Relaxed structures: In0.1875Ga0.8125As0.625Sb0.375/In0.125Al0.625Ga0.25As0.375Sb0.625 on InP(001)

Each layer is strained to the substrate's lattice, and an alloy is one quasirandom cell.

Bulk In0.125Al0.625Ga0.25As0.375Sb0.625, strained in its (001) plane (10 Al, 6 As, 4 Ga, 2 In and 10 Sb atoms), relaxed in r2SCAN+rVV10:
32
Lattice="8.3226 0 0 0 8.3226 0 0 0 12.276" pbc="T T T"
Al 0.129 4.172 0.861
Ga 4.04 4.169 0.861
Al 0.009 8.304 0.968
Ga 4.148 8.308 0.95
Sb 6.249 4.187 2.323
As 2.069 8.296 2.342
As 6.254 8.265 2.325
As 2.07 4.199 2.352
Ga 2.045 2.081 3.646
Al 6.284 1.949 3.71
Al 2.067 6.259 3.794
Al 6.268 6.345 3.89
As 4.136 6.298 5.138
Sb 4.136 2.046 5.158
Sb 0.034 2.051 5.323
As 0.042 6.289 5.3
Al 0.016 4.281 6.754
In 4.162 4.264 6.759
Al 0.109 8.219 6.873
In 4.049 8.24 6.886
Sb 2.006 4.176 8.468
Sb 6.331 4.193 8.452
As 1.977 8.291 8.468
Sb 6.321 8.293 8.462
Ga 2.047 1.966 9.929
Al 6.258 2.084 10.023
Al 2.056 6.355 9.951
Al 6.257 6.239 10.079
Sb 0.031 2.043 11.604
Sb 4.115 2.048 11.576
Sb 0.043 6.275 11.607
Sb 4.114 6.27 11.587

A superlattice of the two layers (15 Al, 28 As, 26 Ga, 7 In and 20 Sb atoms), relaxed in r2SCAN:
96
Lattice="8.3226 0 0 0 8.3226 0 0 0 36.1729" pbc="T T T"
Ga 4.164 4.279 0.7
Ga 8.312 4.259 0.748
In 0.004 8.231 0.803
In 4.144 8.2 0.772
As 2.112 4.222 2.124
As 6.201 4.221 2.164
As 2.092 8.276 2.364
As 6.218 8.28 2.374
Ga 2.167 2.139 3.542
Ga 6.133 2.134 3.603
Ga 2.1 6.188 3.673
Ga 6.213 6.195 3.723
Sb 0.021 2.181 5.043
As 0.03 6.136 5.036
As 4.115 2.102 5.071
As 4.124 6.225 5.118
Ga 4.086 0.004 6.511
Ga 4.081 4.159 6.5
Ga 0.107 4.27 6.605
In 0.095 8.215 6.617
As 2.127 4.193 8.028
Sb 6.224 4.198 8.035
As 2.218 8.298 8.149
Sb 6.13 8.293 8.176
Ga 2.117 2.127 9.449
Ga 2.197 6.196 9.549
Ga 6.244 2.138 9.62
Ga 6.111 6.183 9.73
Sb 0.057 2.162 11.107
Sb 4.135 2.189 11.128
As 4.111 6.125 11.135
Sb 0.031 6.174 11.113
Ga 4.132 4.256 12.742
In 4.152 8.224 12.694
In 0.011 0.009 12.842
Ga 0.028 4.17 12.808
As 2.114 4.191 14.217
As 6.21 4.193 14.171
As 2.137 8.306 14.345
As 6.19 8.309 14.345
Ga 2.192 2.1 15.621
Ga 6.127 2.128 15.622
Ga 2.097 6.234 15.68
Ga 6.229 6.211 15.682
As 0.014 6.243 17.049
Sb 0.006 2.093 17.079
As 4.151 2.096 17.133
As 4.151 6.224 17.091
Ga 4.093 4.19 18.517
Al 0.098 4.294 18.526
Ga 4.155 8.286 18.523
Al 0.005 8.202 18.551
As 6.256 8.234 19.944
As 2.07 8.27 19.942
As 2.08 4.228 19.98
Sb 6.258 4.209 20.03
Al 6.294 1.924 21.349
Ga 2.035 2.078 21.258
Al 2.082 6.265 21.461
Al 6.252 6.361 21.584
Sb 4.131 2.04 22.799
As 4.129 6.306 22.851
Sb 0.039 2.045 22.982
As 0.046 6.293 22.982
Al 0.015 4.275 24.444
In 4.159 4.243 24.453
Al 0.11 8.224 24.564
In 4.047 8.264 24.588
Sb 1.999 4.17 26.183
Sb 6.333 4.189 26.169
As 1.969 8.293 26.179
Sb 6.326 8.298 26.174
Ga 2.03 1.956 27.666
Al 2.043 6.359 27.677
Al 6.262 2.079 27.761
Al 6.264 6.244 27.809
Sb 4.108 2.031 29.313
Sb 4.107 6.284 29.317
Sb 0.026 2.025 29.373
Sb 0.044 6.288 29.374
Al 0.137 4.166 30.896
Ga 4.022 4.168 30.852
Ga 4.142 8.302 31.007
Al 0.004 8.303 31.066
Sb 6.223 4.179 32.31
As 2.086 4.189 32.394
As 6.228 8.261 32.434
As 2.083 8.292 32.458
Al 6.227 1.997 33.775
Ga 2.086 2.104 33.761
Al 2.076 6.214 33.896
Al 6.238 6.274 33.949
Sb 8.321 2.149 35.345
As 0.004 6.171 35.329
As 4.148 6.17 35.291
Sb 4.153 2.139 35.353
